Relaxed structures from a DFT study of C at the coherent interface of Cu(111) with two sheets of h-BN

They can include metastable forms and reference structures, such as a clean host or a free molecule. Learned potentials proposed many of the starting structures, and made any amorphous part.

A periodic cell (B24CCu84N24), relaxed in r2SCAN+rVV10 with the first 36 atoms held:
133
Lattice="7.5523 4.3603 0 -7.5523 4.3603 0 -1.2587 0.7267 21.7757" pbc="T T T"
B -1.233 2.163 15.722
B 1.284 2.163 15.722
N -2.492 2.89 15.715
N 0.026 2.89 15.715
N 2.543 2.89 15.715
B -5.009 4.343 15.722
B -2.492 4.343 15.722
B 0.026 4.343 15.722
B 2.543 4.343 15.722
B 5.06 4.344 15.722
N -6.268 5.07 15.715
N -3.751 5.07 15.715
N -1.233 5.07 15.715
N 1.284 5.07 15.715
N 3.802 5.07 15.715
N 6.319 5.07 15.715
B -3.751 6.523 15.722
B -1.233 6.523 15.722
B 1.284 6.523 15.722
B 3.802 6.523 15.722
N -2.491 7.25 15.715
N 0.026 7.25 15.715
N 2.543 7.25 15.715
B 0.026 8.704 15.722
Cu -2.492 2.89 18.837
Cu 0.026 2.89 18.837
Cu 2.543 2.89 18.837
Cu -6.268 5.07 18.837
Cu -3.751 5.07 18.837
Cu -1.233 5.07 18.837
Cu 1.284 5.07 18.837
Cu 3.802 5.07 18.837
Cu 6.319 5.07 18.837
Cu -2.491 7.25 18.837
Cu 0.026 7.25 18.837
Cu 2.543 7.25 18.837
Cu -5.014 2.896 1.141
Cu -2.498 2.892 1.136
Cu 0.022 2.892 1.136
Cu 2.538 2.897 1.141
Cu -6.276 5.071 1.141
Cu -3.757 5.074 1.141
Cu -1.238 5.075 1.136
Cu 1.281 5.073 1.141
Cu 3.8 5.072 1.141
Cu 6.315 5.071 1.141
Cu -2.499 7.252 1.141
Cu 0.024 7.251 1.141
Cu -1.24 2.165 3.186
Cu 1.278 2.167 3.193
Cu -2.501 4.349 3.185
Cu 0.021 4.349 3.186
Cu 5.055 4.343 3.198
Cu -5.019 4.351 3.197
Cu 2.539 4.35 3.198
Cu -3.761 6.529 3.197
Cu -1.239 6.528 3.193
Cu 1.282 6.529 3.198
Cu 3.795 6.527 3.193
Cu 0.018 8.704 3.198
Cu 0.022 1.436 5.246
Cu -3.757 3.622 5.246
Cu -1.238 3.62 5.217
Cu 1.283 3.621 5.246
Cu -2.499 5.801 5.246
Cu 0.024 5.801 5.246
Cu 5.056 5.797 5.246
Cu 3.798 3.62 5.25
Cu -5.015 5.801 5.258
Cu 2.542 5.802 5.258
Cu -1.238 7.977 5.258
Cu 1.28 7.979 5.25
Cu -5.009 2.906 7.298
Cu -2.515 2.882 7.288
Cu 0.034 2.886 7.287
Cu 2.529 2.905 7.3
Cu 6.313 5.047 7.31
Cu -6.287 5.075 7.3
Cu -3.78 5.088 7.311
Cu -1.237 5.095 7.288
Cu 1.302 5.088 7.31
Cu 3.809 5.074 7.299
Cu -2.505 7.243 7.298
Cu 0.027 7.244 7.299
C -1.241 3.622 8.611
Cu 1.286 2.163 9.361
Cu 5.047 4.295 9.352
Cu -5.063 4.371 9.351
Cu 2.583 4.369 9.352
Cu -1.24 6.54 9.359
Cu 3.785 6.523 9.359
Cu -3.801 6.557 9.351
Cu 1.32 6.56 9.352
Cu 0.024 8.657 9.352
Cu -1.241 1.981 9.502
Cu -2.659 4.441 9.507
Cu 0.18 4.442 9.502
N -3.753 2.167 12.492
N -1.235 2.166 12.473
N 1.282 2.167 12.491
B -5.012 2.894 12.495
B -2.495 2.893 12.473
B 0.025 2.893 12.473
B 2.542 2.894 12.495
N -7.529 4.346 12.508
N -5.012 4.347 12.508
N -2.494 4.347 12.472
N 0.024 4.347 12.473
N 2.542 4.347 12.508
N 5.058 4.346 12.507
B -6.27 5.073 12.495
B -3.756 5.075 12.485
B -1.235 5.075 12.473
B 1.285 5.075 12.485
B 3.8 5.073 12.495
B 6.317 5.07 12.486
N -3.753 6.528 12.508
N -1.235 6.527 12.491
N 1.283 6.528 12.507
B -2.495 7.254 12.495
B 0.025 7.254 12.495
Cu -1.234 2.163 20.866
Cu 1.282 2.165 20.871
Cu -5.01 4.345 20.867
Cu -2.492 4.344 20.869
Cu 0.026 4.345 20.866
Cu 2.543 4.344 20.866
Cu 5.061 4.341 20.871
Cu -3.752 6.524 20.867
Cu -1.232 6.523 20.867
Cu 1.287 6.525 20.871
Cu 3.803 6.522 20.867
Cu 0.025 8.704 20.866

A periodic cell (B24CCu84N24), relaxed in r2SCAN+rVV10 with the first 36 atoms held:
133
Lattice="7.5523 4.3603 0 -7.5523 4.3603 0 -1.2587 0.7267 21.7757" pbc="T T T"
B -1.233 2.163 15.722
B 1.284 2.163 15.722
N -2.492 2.89 15.715
N 0.026 2.89 15.715
N 2.543 2.89 15.715
B -5.009 4.343 15.722
B -2.492 4.343 15.722
B 0.026 4.343 15.722
B 2.543 4.343 15.722
B 5.06 4.344 15.722
N -6.268 5.07 15.715
N -3.751 5.07 15.715
N -1.233 5.07 15.715
N 1.284 5.07 15.715
N 3.802 5.07 15.715
N 6.319 5.07 15.715
B -3.751 6.523 15.722
B -1.233 6.523 15.722
B 1.284 6.523 15.722
B 3.802 6.523 15.722
N -2.491 7.25 15.715
N 0.026 7.25 15.715
N 2.543 7.25 15.715
B 0.026 8.704 15.722
Cu -2.492 2.89 18.837
Cu 0.026 2.89 18.837
Cu 2.543 2.89 18.837
Cu -6.268 5.07 18.837
Cu -3.751 5.07 18.837
Cu -1.233 5.07 18.837
Cu 1.284 5.07 18.837
Cu 3.802 5.07 18.837
Cu 6.319 5.07 18.837
Cu -2.491 7.25 18.837
Cu 0.026 7.25 18.837
Cu 2.543 7.25 18.837
Cu -2.493 2.891 1.141
Cu 0.022 2.891 1.141
Cu 2.535 2.891 1.14
Cu -6.269 5.07 1.141
Cu -3.755 5.075 1.141
Cu -1.239 5.072 1.136
Cu 1.282 5.072 1.136
Cu 3.797 5.076 1.141
Cu 6.312 5.071 1.141
Cu -2.498 7.254 1.141
Cu 0.021 7.254 1.136
Cu 2.541 7.253 1.141
Cu -3.754 2.169 3.197
Cu -1.238 2.162 3.198
Cu 1.277 2.163 3.197
Cu -5.011 4.348 3.198
Cu -2.498 4.346 3.193
Cu 0.02 4.344 3.185
Cu 2.537 4.347 3.193
Cu 5.05 4.348 3.197
Cu -3.76 6.53 3.197
Cu -1.241 6.528 3.185
Cu 1.281 6.528 3.185
Cu 0.02 8.708 3.193
Cu -6.269 3.62 5.246
Cu -1.237 3.616 5.246
Cu 1.282 3.615 5.246
Cu -5.013 5.798 5.25
Cu -2.498 5.801 5.246
Cu 0.022 5.799 5.216
Cu 2.543 5.8 5.246
Cu 5.057 5.799 5.25
Cu -1.24 7.979 5.246
Cu 0.022 1.435 5.258
Cu -3.751 3.621 5.258
Cu 3.797 3.619 5.258
Cu -4.991 2.907 7.309
Cu -2.484 2.892 7.299
Cu 0.02 2.866 7.309
Cu 2.524 2.894 7.3
Cu -6.266 5.062 7.299
Cu -3.75 5.085 7.298
Cu -1.255 5.06 7.288
Cu 1.294 5.064 7.286
Cu 3.789 5.084 7.3
Cu 6.306 5.061 7.298
Cu -2.52 7.266 7.311
Cu 0.023 7.274 7.288
C 0.02 5.8 8.611
Cu -1.246 2.113 9.351
Cu 1.283 2.115 9.351
Cu -3.71 2.188 9.351
Cu -2.508 4.341 9.359
Cu 2.544 4.342 9.36
Cu -7.533 4.358 9.359
Cu -4.973 4.379 9.351
Cu 5.011 4.376 9.351
Cu -3.804 6.55 9.351
Cu 0.018 4.159 9.502
Cu -1.4 6.62 9.505
Cu 1.44 6.622 9.502
N -1.238 2.165 12.505
N 1.28 2.165 12.505
B -5.011 2.894 12.483
B -2.496 2.892 12.492
B 0.021 2.889 12.483
B 2.538 2.892 12.493
N -5.013 4.347 12.505
N -2.497 4.346 12.488
N 0.021 4.346 12.47
N 2.538 4.346 12.488
N 5.055 4.347 12.505
B -6.272 5.073 12.492
B -3.756 5.074 12.492
B -1.239 5.072 12.47
B 1.281 5.072 12.47
B 3.798 5.074 12.493
B 6.313 5.073 12.492
N -3.756 6.526 12.505
N -1.238 6.526 12.468
N 1.28 6.526 12.47
N 3.798 6.526 12.505
B -2.5 7.255 12.482
B 0.021 7.255 12.47
N 0.021 8.707 12.488
Cu -1.233 2.16 20.871
Cu 1.285 2.163 20.866
Cu -5.007 4.344 20.871
Cu -2.491 4.342 20.867
Cu 0.025 4.342 20.866
Cu 2.541 4.345 20.871
Cu 5.059 4.343 20.867
Cu -3.751 6.525 20.867
Cu -1.233 6.524 20.869
Cu 1.285 6.525 20.866
Cu 3.802 6.523 20.866
Cu 0.027 8.703 20.867

A periodic cell (B24CCu84N24), relaxed in r2SCAN+rVV10 with the first 36 atoms held:
133
Lattice="7.5523 4.3603 0 -7.5523 4.3603 0 -1.2587 0.7267 21.7757" pbc="T T T"
B -1.233 2.163 15.722
B 1.284 2.163 15.722
N -2.492 2.89 15.715
N 0.026 2.89 15.715
N 2.543 2.89 15.715
B -5.009 4.343 15.722
B -2.492 4.343 15.722
B 0.026 4.343 15.722
B 2.543 4.343 15.722
B 5.06 4.344 15.722
N -6.268 5.07 15.715
N -3.751 5.07 15.715
N -1.233 5.07 15.715
N 1.284 5.07 15.715
N 3.802 5.07 15.715
N 6.319 5.07 15.715
B -3.751 6.523 15.722
B -1.233 6.523 15.722
B 1.284 6.523 15.722
B 3.802 6.523 15.722
N -2.491 7.25 15.715
N 0.026 7.25 15.715
N 2.543 7.25 15.715
B 0.026 8.704 15.722
Cu -2.492 2.89 18.837
Cu 0.026 2.89 18.837
Cu 2.543 2.89 18.837
Cu -6.268 5.07 18.837
Cu -3.751 5.07 18.837
Cu -1.233 5.07 18.837
Cu 1.284 5.07 18.837
Cu 3.802 5.07 18.837
Cu 6.319 5.07 18.837
Cu -2.491 7.25 18.837
Cu 0.026 7.25 18.837
Cu 2.543 7.25 18.837
Cu -2.506 2.895 1.143
Cu 0.02 2.891 1.14
Cu 2.546 2.895 1.142
Cu -6.271 5.074 1.136
Cu -3.75 5.079 1.143
Cu -1.236 5.064 1.142
Cu 1.277 5.065 1.143
Cu 3.79 5.08 1.143
Cu 6.311 5.075 1.137
Cu -2.495 7.255 1.14
Cu 0.02 7.251 1.136
Cu 2.536 7.254 1.139
Cu -1.255 2.179 3.188
Cu 1.289 2.177 3.186
Cu -2.498 4.349 3.201
Cu 0.017 4.341 3.211
Cu 2.535 4.346 3.201
Cu -5 4.353 3.187
Cu 5.036 4.354 3.188
Cu -3.753 6.531 3.211
Cu -1.243 6.512 3.186
Cu 1.28 6.51 3.187
Cu 3.788 6.531 3.21
Cu 0.018 8.708 3.168
Cu 0.018 1.526 5.202
Cu -1.315 7.938 5.202
Cu 1.354 7.936 5.202
Cu -3.738 3.614 5.273
Cu -1.245 3.638 5.273
Cu 1.285 3.637 5.273
Cu 3.777 3.616 5.273
Cu -5 5.808 5.275
Cu -2.509 5.786 5.273
Cu 0.021 5.783 5.275
Cu 2.551 5.787 5.273
Cu 5.042 5.807 5.277
C 0.019 8.707 6.313
Cu -2.508 2.907 7.347
Cu 2.546 2.908 7.347
Cu -3.741 5.076 7.346
Cu -1.247 5.058 7.347
Cu 1.284 5.059 7.347
Cu 3.779 5.076 7.347
Cu 0.019 2.91 7.352
Cu -6.204 5.113 7.439
Cu 6.246 5.112 7.444
Cu -2.513 7.246 7.352
Cu 0.02 7.173 7.439
Cu 2.553 7.244 7.351
Cu -1.241 2.189 9.428
Cu 1.275 2.187 9.425
Cu -5.001 4.336 9.426
Cu -2.5 4.349 9.39
Cu 2.535 4.348 9.39
Cu 5.034 4.337 9.428
Cu 0.018 4.36 9.381
Cu -3.769 6.522 9.38
Cu -1.259 6.52 9.425
Cu 1.295 6.52 9.426
Cu 3.803 6.523 9.384
Cu 0.018 8.708 9.468
N -1.238 2.167 12.484
N 1.28 2.167 12.483
B -2.498 2.894 12.485
B 0.021 2.894 12.479
B 2.539 2.894 12.484
N -5.014 4.347 12.484
N -2.497 4.347 12.495
N 0.021 4.347 12.494
N 2.538 4.347 12.495
N 5.055 4.347 12.484
B -6.273 5.074 12.475
B -3.755 5.074 12.484
B -1.238 5.073 12.484
B 1.279 5.073 12.484
B 3.796 5.074 12.485
B 6.314 5.074 12.475
N -3.756 6.527 12.494
N -1.238 6.527 12.483
N 1.279 6.527 12.484
N 3.797 6.527 12.496
B -2.497 7.253 12.479
B 0.021 7.254 12.475
B 2.539 7.253 12.481
N 0.021 8.707 12.485
Cu -1.234 2.163 20.866
Cu 1.287 2.165 20.869
Cu -5.011 4.346 20.868
Cu -2.494 4.342 20.869
Cu 0.026 4.341 20.869
Cu 2.544 4.346 20.869
Cu 5.06 4.344 20.866
Cu -3.749 6.524 20.869
Cu -1.234 6.521 20.869
Cu 1.281 6.524 20.868
Cu 3.798 6.525 20.87
Cu 0.024 8.704 20.866

A periodic cell (B24CCu84N24), relaxed in r2SCAN+rVV10 with the first 36 atoms held:
133
Lattice="7.5523 4.3603 0 -7.5523 4.3603 0 -1.2587 0.7267 21.7757" pbc="T T T"
B -1.233 2.163 15.722
B 1.284 2.163 15.722
N -2.492 2.89 15.715
N 0.026 2.89 15.715
N 2.543 2.89 15.715
B -5.009 4.343 15.722
B -2.492 4.343 15.722
B 0.026 4.343 15.722
B 2.543 4.343 15.722
B 5.06 4.344 15.722
N -6.268 5.07 15.715
N -3.751 5.07 15.715
N -1.233 5.07 15.715
N 1.284 5.07 15.715
N 3.802 5.07 15.715
N 6.319 5.07 15.715
B -3.751 6.523 15.722
B -1.233 6.523 15.722
B 1.284 6.523 15.722
B 3.802 6.523 15.722
N -2.491 7.25 15.715
N 0.026 7.25 15.715
N 2.543 7.25 15.715
B 0.026 8.704 15.722
Cu -2.492 2.89 18.837
Cu 0.026 2.89 18.837
Cu 2.543 2.89 18.837
Cu -6.268 5.07 18.837
Cu -3.751 5.07 18.837
Cu -1.233 5.07 18.837
Cu 1.284 5.07 18.837
Cu 3.802 5.07 18.837
Cu 6.319 5.07 18.837
Cu -2.491 7.25 18.837
Cu 0.026 7.25 18.837
Cu 2.543 7.25 18.837
Cu -2.497 2.894 1.142
Cu 0.021 2.893 1.142
Cu 2.538 2.895 1.142
Cu -6.275 5.072 1.142
Cu -3.758 5.074 1.147
Cu -1.239 5.073 1.142
Cu 1.281 5.072 1.143
Cu 3.8 5.074 1.147
Cu 6.316 5.072 1.142
Cu -2.496 7.254 1.148
Cu 0.021 7.25 1.147
Cu 2.538 7.253 1.148
Cu -3.752 2.17 3.205
Cu -1.239 2.166 3.197
Cu 1.28 2.166 3.196
Cu -5.018 4.348 3.203
Cu -2.502 4.35 3.2
Cu 0.021 4.348 3.197
Cu 2.543 4.349 3.202
Cu 5.06 4.346 3.205
Cu -3.759 6.53 3.203
Cu -1.24 6.522 3.205
Cu 1.281 6.523 3.205
Cu 0.021 8.701 3.201
Cu 0.023 1.429 5.241
Cu -1.246 3.625 5.242
Cu 1.29 3.624 5.241
Cu -2.493 1.44 5.262
Cu -3.761 3.624 5.266
Cu 3.807 3.624 5.265
Cu -5.013 5.799 5.261
Cu -2.503 5.803 5.266
Cu 0.023 5.796 5.262
Cu 2.548 5.801 5.266
Cu -1.234 7.971 5.266
Cu 1.281 7.969 5.265
Cu 0.019 2.894 7.24
Cu -2.502 2.896 7.306
Cu 2.54 2.896 7.304
Cu -6.274 5.07 7.304
Cu -3.758 5.075 7.33
Cu -1.243 5.076 7.306
Cu 1.281 5.075 7.308
Cu 3.795 5.074 7.332
Cu 6.313 5.071 7.308
Cu -2.499 7.255 7.321
Cu 0.02 7.255 7.332
Cu 2.536 7.254 7.321
Cu -1.296 2.143 9.347
Cu 1.329 2.138 9.338
Cu 0.012 4.408 9.347
Cu -5 4.337 9.355
Cu -2.497 4.347 9.382
Cu 2.527 4.345 9.383
Cu 5.033 4.339 9.356
Cu -7.536 4.357 9.383
Cu -3.74 6.519 9.355
Cu 1.275 6.55 9.356
Cu 3.773 6.518 9.356
Cu -1.243 6.552 9.356
C 0.025 2.891 10.455
B 0.025 2.891 12.138
N -2.488 4.342 12.441
N 2.537 4.342 12.444
N -7.528 4.35 12.444
B -1.243 0.722 12.483
N -1.255 2.153 12.52
N 1.303 2.153 12.524
B -2.487 2.878 12.482
B 2.535 2.878 12.485
N -5.004 4.341 12.468
N 5.053 4.341 12.469
N 0.024 4.368 12.52
B -6.261 5.083 12.485
B -3.744 5.066 12.452
B -1.22 5.073 12.482
B 1.269 5.073 12.483
B 3.792 5.066 12.453
N -3.746 6.521 12.468
N -1.234 6.532 12.467
N 1.282 6.532 12.469
N 3.794 6.521 12.467
B -2.493 7.251 12.463
B 0.024 7.261 12.453
B 2.542 7.251 12.463
Cu -1.233 2.164 20.867
Cu 1.284 2.164 20.87
Cu -5.01 4.345 20.871
Cu -2.491 4.343 20.868
Cu 0.025 4.343 20.867
Cu 2.543 4.344 20.87
Cu 5.061 4.342 20.871
Cu -3.752 6.523 20.871
Cu -1.233 6.523 20.869
Cu 1.286 6.524 20.871
Cu 3.802 6.524 20.869
Cu 0.025 8.703 20.87

A periodic cell (B24CCu83N24), relaxed in r2SCAN+rVV10 with the first 36 atoms held:
132
Lattice="7.5523 4.3603 0 -7.5523 4.3603 0 -1.2587 0.7267 21.7757" pbc="T T T"
B -1.233 2.163 15.722
B 1.284 2.163 15.722
N -2.492 2.89 15.715
N 0.026 2.89 15.715
N 2.543 2.89 15.715
B -5.009 4.343 15.722
B -2.492 4.343 15.722
B 0.026 4.343 15.722
B 2.543 4.343 15.722
B 5.06 4.344 15.722
N -6.268 5.07 15.715
N -3.751 5.07 15.715
N -1.233 5.07 15.715
N 1.284 5.07 15.715
N 3.802 5.07 15.715
N 6.319 5.07 15.715
B -3.751 6.523 15.722
B -1.233 6.523 15.722
B 1.284 6.523 15.722
B 3.802 6.523 15.722
N -2.491 7.25 15.715
N 0.026 7.25 15.715
N 2.543 7.25 15.715
B 0.026 8.704 15.722
Cu -2.492 2.89 18.837
Cu 0.026 2.89 18.837
Cu 2.543 2.89 18.837
Cu -6.268 5.07 18.837
Cu -3.751 5.07 18.837
Cu -1.233 5.07 18.837
Cu 1.284 5.07 18.837
Cu 3.802 5.07 18.837
Cu 6.319 5.07 18.837
Cu -2.491 7.25 18.837
Cu 0.026 7.25 18.837
Cu 2.543 7.25 18.837
Cu -2.494 2.891 1.144
Cu 0.022 2.898 1.148
Cu -3.754 5.076 1.146
Cu -1.235 5.075 1.144
Cu 3.799 5.072 1.148
Cu -2.496 7.255 1.145
Cu -5.012 2.894 1.15
Cu 2.535 2.896 1.152
Cu -6.275 5.077 1.153
Cu 1.282 5.078 1.151
Cu 6.316 5.071 1.15
Cu 0.026 7.259 1.151
Cu -1.235 2.166 3.207
Cu 1.271 2.175 3.214
Cu -2.494 4.349 3.191
Cu 5.055 4.344 3.208
Cu -7.531 4.353 3.222
Cu -5.017 4.353 3.202
Cu 0.023 4.356 3.205
Cu 2.537 4.354 3.216
Cu -3.758 6.536 3.2
Cu -1.232 6.535 3.195
Cu 1.284 6.535 3.217
Cu 3.799 6.523 3.201
Cu -3.751 3.609 5.227
Cu -1.228 3.619 5.25
Cu -2.49 5.809 5.234
Cu 0.033 1.437 5.296
Cu -6.265 3.631 5.29
Cu 1.279 3.633 5.273
Cu 3.793 3.627 5.276
Cu -5.02 5.812 5.256
Cu 0.027 5.812 5.264
Cu 2.545 5.82 5.289
Cu 5.065 5.788 5.261
Cu -1.239 7.976 5.27
Cu -3.734 5.054 7.22
Cu -2.477 2.871 7.271
Cu 0.02 2.894 7.327
Cu 2.516 2.901 7.319
Cu -1.224 5.074 7.294
Cu 1.292 5.106 7.319
Cu 3.794 5.09 7.34
Cu 6.314 5.058 7.329
Cu -2.533 7.234 7.325
Cu 0.007 7.265 7.322
Cu -5.021 2.955 7.381
Cu -6.25 5.078 7.407
C -4.286 4.15 8.921
Cu -2.407 4.306 9.348
Cu -3.919 6.253 9.313
Cu -1.277 6.512 9.343
Cu -1.274 2.13 9.356
Cu -3.807 2.235 9.379
Cu 1.19 2.185 9.381
Cu 2.542 4.308 9.352
Cu 4.988 4.3 9.358
Cu 0.033 4.355 9.352
Cu 1.238 6.526 9.361
Cu -0.053 8.692 9.365
N -1.251 2.145 12.44
N 1.267 2.145 12.428
B -2.509 2.873 12.437
B 0.008 2.872 12.432
B 2.526 2.872 12.426
N 0.009 4.325 12.447
N 2.526 4.325 12.434
N 5.043 4.325 12.432
B -3.77 5.05 12.443
B -6.282 5.05 12.429
B -1.252 5.051 12.441
B 1.267 5.052 12.426
B 3.784 5.053 12.424
B 6.301 5.052 12.424
N -3.769 6.504 12.438
N -1.252 6.505 12.441
N 1.267 6.506 12.421
N 3.784 6.506 12.433
B -2.51 7.231 12.431
B 0.007 7.231 12.421
B 2.526 7.236 12.43
N 0.009 8.685 12.423
N -5.027 4.325 12.453
N -2.51 4.325 12.455
Cu -1.233 2.165 20.874
Cu 1.284 2.166 20.874
Cu -7.526 4.346 20.873
Cu -5.009 4.345 20.873
Cu -2.491 4.345 20.87
Cu 0.026 4.346 20.872
Cu 2.543 4.343 20.873
Cu 5.062 4.343 20.872
Cu -3.749 6.525 20.871
Cu -1.231 6.526 20.873
Cu 1.285 6.524 20.873
Cu 3.802 6.523 20.871

A periodic cell (B24CCu84N24), relaxed in r2SCAN+rVV10 with the first 36 atoms held:
133
Lattice="7.5523 4.3603 0 -7.5523 4.3603 0 -1.2587 0.7267 21.7757" pbc="T T T"
B -1.233 2.163 15.722
B 1.284 2.163 15.722
N -2.492 2.89 15.715
N 0.026 2.89 15.715
N 2.543 2.89 15.715
B -5.009 4.343 15.722
B -2.492 4.343 15.722
B 0.026 4.343 15.722
B 2.543 4.343 15.722
B 5.06 4.344 15.722
N -6.268 5.07 15.715
N -3.751 5.07 15.715
N -1.233 5.07 15.715
N 1.284 5.07 15.715
N 3.802 5.07 15.715
N 6.319 5.07 15.715
B -3.751 6.523 15.722
B -1.233 6.523 15.722
B 1.284 6.523 15.722
B 3.802 6.523 15.722
N -2.491 7.25 15.715
N 0.026 7.25 15.715
N 2.543 7.25 15.715
B 0.026 8.704 15.722
Cu -2.492 2.89 18.837
Cu 0.026 2.89 18.837
Cu 2.543 2.89 18.837
Cu -6.268 5.07 18.837
Cu -3.751 5.07 18.837
Cu -1.233 5.07 18.837
Cu 1.284 5.07 18.837
Cu 3.802 5.07 18.837
Cu 6.319 5.07 18.837
Cu -2.491 7.25 18.837
Cu 0.026 7.25 18.837
Cu 2.543 7.25 18.837
Cu -2.5 2.895 1.133
Cu 0.018 2.89 1.128
Cu 2.539 2.893 1.137
Cu -6.276 5.072 1.128
Cu -3.756 5.076 1.135
Cu -1.238 5.074 1.134
Cu 1.281 5.07 1.136
Cu 3.795 5.071 1.141
Cu 6.309 5.07 1.135
Cu 0.02 7.249 1.133
Cu -2.499 7.253 1.141
Cu 2.538 7.252 1.133
Cu -1.247 2.162 3.179
Cu 1.272 2.163 3.176
Cu -5.022 4.349 3.175
Cu 0.019 4.34 3.176
Cu 2.538 4.344 3.198
Cu 5.047 4.342 3.2
Cu -2.501 4.35 3.184
Cu -3.76 6.529 3.198
Cu -1.241 6.526 3.19
Cu 1.28 6.523 3.184
Cu 3.794 6.526 3.19
Cu 0.011 8.702 3.178
Cu 0.012 1.432 5.223
Cu -3.772 3.629 5.222
Cu -1.245 3.614 5.219
Cu 1.28 3.605 5.233
Cu -5.023 5.806 5.234
Cu 0.022 5.777 5.221
Cu 1.274 7.974 5.218
Cu 3.792 3.616 5.28
Cu -2.495 5.809 5.252
Cu 2.549 5.795 5.253
Cu 5.056 5.79 5.256
Cu -1.246 7.982 5.255
Cu -2.552 2.935 7.233
Cu 0.027 7.19 7.233
Cu -1.199 0.738 7.332
Cu 0.008 2.904 7.252
Cu 2.5 2.874 7.337
Cu 1.301 5.038 7.265
Cu -6.271 5.06 7.253
Cu -3.778 5.115 7.266
Cu -1.246 5.061 7.282
Cu 3.823 5.07 7.338
Cu -2.489 7.282 7.337
Cu 2.519 7.258 7.282
Cu -3.774 2.194 9.331
Cu -1.432 2.572 9.301
Cu 2.586 4.289 9.349
Cu -4.95 4.367 9.316
Cu 0.064 4.398 9.315
Cu -2.576 4.538 9.313
Cu 1.403 6.367 9.313
Cu -1.227 6.504 9.331
Cu -3.783 6.603 9.349
Cu 0.275 8.342 9.302
Cu 1.07 2.05 9.389
Cu 5.208 4.441 9.449
C -0.651 1.054 9.77
N -3.739 2.174 12.502
N 1.294 2.173 12.523
B -4.999 2.9 12.495
B -2.478 2.9 12.53
B 0.033 2.899 12.539
B 2.552 2.9 12.487
N -4.999 4.354 12.504
N -2.481 4.354 12.506
N 0.036 4.354 12.505
N 2.554 4.354 12.486
N 5.072 4.355 12.522
B -6.26 5.079 12.538
B -3.74 5.08 12.486
B -1.223 5.081 12.495
B 1.294 5.081 12.487
B 3.813 5.08 12.496
N -3.74 6.535 12.486
N -1.222 6.535 12.502
N 1.295 6.534 12.506
B -2.481 7.262 12.496
B 0.037 7.264 12.53
B -1.219 0.723 12.559
N -1.223 2.176 12.598
N -7.515 4.352 12.598
Cu -1.237 2.162 20.863
Cu 1.284 2.164 20.864
Cu -5.011 4.344 20.864
Cu -2.494 4.344 20.864
Cu 0.026 4.343 20.865
Cu 2.544 4.344 20.866
Cu 5.059 4.342 20.867
Cu -3.751 6.524 20.865
Cu -1.233 6.522 20.863
Cu 1.285 6.523 20.866
Cu 3.8 6.523 20.867
Cu 0.024 8.702 20.864
